Relaxed crystal structures

Cu2MnTi3Se8 (R-3m), relaxed in r2SCAN:
{"group": "R-3m", "cell": {"a": 7.382, "c": 18.574}, "sites": [["Cu", "6c", 0, 0, 0.3753], ["Mn", "3a", 0, 0, 0], ["Ti", "9d", 0.5, 0, 0.5], ["Se", "6c", 0, 0, 0.2463], ["Se", "18h", 0.1601, 0.8399, 0.0868]]}

MgMnSc4Se8 (F-43m), relaxed in r2SCAN:
{"group": "F-43m", "cell": {"a": 11.145}, "sites": [["Mg", "4a", 0, 0, 0], ["Mn", "4c", 0.25, 0.25, 0.25], ["Sc", "16e", 0.6251, 0.6251, 0.6251], ["Se", "16e", 0.3815, 0.3815, 0.3815], ["Se", "16e", 0.8676, 0.8676, 0.8676]]}

MgMnSc4S8 (F-43m), relaxed in r2SCAN:
{"group": "F-43m", "cell": {"a": 10.63}, "sites": [["Mg", "4a", 0, 0, 0], ["Mn", "4c", 0.25, 0.25, 0.25], ["Sc", "16e", 0.6251, 0.6251, 0.6251], ["S", "16e", 0.3817, 0.3817, 0.3817], ["S", "16e", 0.8674, 0.8674, 0.8674]]}

MgMnAl4Te8 (P-4), relaxed in r2SCAN:
{"group": "P-4", "cell": {"a": 6.204, "c": 11.842}, "sites": [["Mg", "1a", 0, 0, 0], ["Mn", "1d", 0.5, 0.5, 0.5], ["Al", "1b", 0, 0, 0.5], ["Al", "1c", 0.5, 0.5, 0], ["Al", "2g", 0, 0.5, 0.2509], ["Te", "4h", 0.268, 0.2551, 0.1353], ["Te", "4h", 0.7644, 0.7529, 0.6324]]}

MgMnSc4Te8 (F-43m), relaxed in r2SCAN:
{"group": "F-43m", "cell": {"a": 12.065}, "sites": [["Mg", "4a", 0, 0, 0], ["Mn", "4c", 0.25, 0.25, 0.25], ["Sc", "16e", 0.6248, 0.6248, 0.6248], ["Te", "16e", 0.3809, 0.3809, 0.3809], ["Te", "16e", 0.8676, 0.8676, 0.8676]]}

LiMnSc3HfTe8 (R3m), relaxed in r2SCAN:
{"group": "R3m", "cell": {"a": 8.497, "c": 20.719}, "sites": [["Li", "3a", 0, 0, 0.375], ["Mn", "3a", 0, 0, 0.6292], ["Hf", "3a", 0, 0, 0.0071], ["Sc", "9b", 0.5042, 0.4958, 0.5016], ["Te", "3a", 0, 0, 0.2461], ["Te", "3a", 0, 0, 0.7598], ["Te", "9b", 0.159, 0.841, 0.0852], ["Te", "9b", 0.8425, 0.1575, 0.9179]]}

TiMnNi4Cu3Al5 (R3m), relaxed in r2SCAN:
{"group": "R3m", "cell": {"a": 4.12, "c": 35.389}, "sites": [["Ti", "3a", 0, 0, 0.9983], ["Cu", "3a", 0, 0, 0.0722], ["Al", "3a", 0, 0, 0.1446], ["Ni", "3a", 0, 0, 0.2138], ["Al", "3a", 0, 0, 0.2842], ["Cu", "3a", 0, 0, 0.3574], ["Mn", "3a", 0, 0, 0.4295], ["Ni", "3a", 0, 0, 0.502], ["Al", "3a", 0, 0, 0.572], ["Ni", "3a", 0, 0, 0.6423], ["Al", "3a", 0, 0, 0.7147], ["Cu", "3a", 0, 0, 0.788], ["Al", "3a", 0, 0, 0.8587], ["Ni", "3a", 0, 0, 0.9281]]}

Sc2MgMn2Ni2Cu2Sb5 (R3m), relaxed in r2SCAN:
{"group": "R3m", "cell": {"a": 4.277, "c": 52.212}, "sites": [["Sb", "3a", 0, 0, 0], ["Ni", "3a", 0, 0, 0.3484], ["Sc", "3a", 0, 0, 0.7012], ["Sb", "3a", 0, 0, 0.3991], ["Sc", "3a", 0, 0, 0.0964], ["Sb", "3a", 0, 0, 0.7979], ["Ni", "3a", 0, 0, 0.147], ["Mn", "3a", 0, 0, 0.4956], ["Sb", "3a", 0, 0, 0.196], ["Cu", "3a", 0, 0, 0.547], ["Mg", "3a", 0, 0, 0.8979], ["Sb", "3a", 0, 0, 0.5988], ["Cu", "3a", 0, 0, 0.9494], ["Mn", "3a", 0, 0, 0.3005]]}
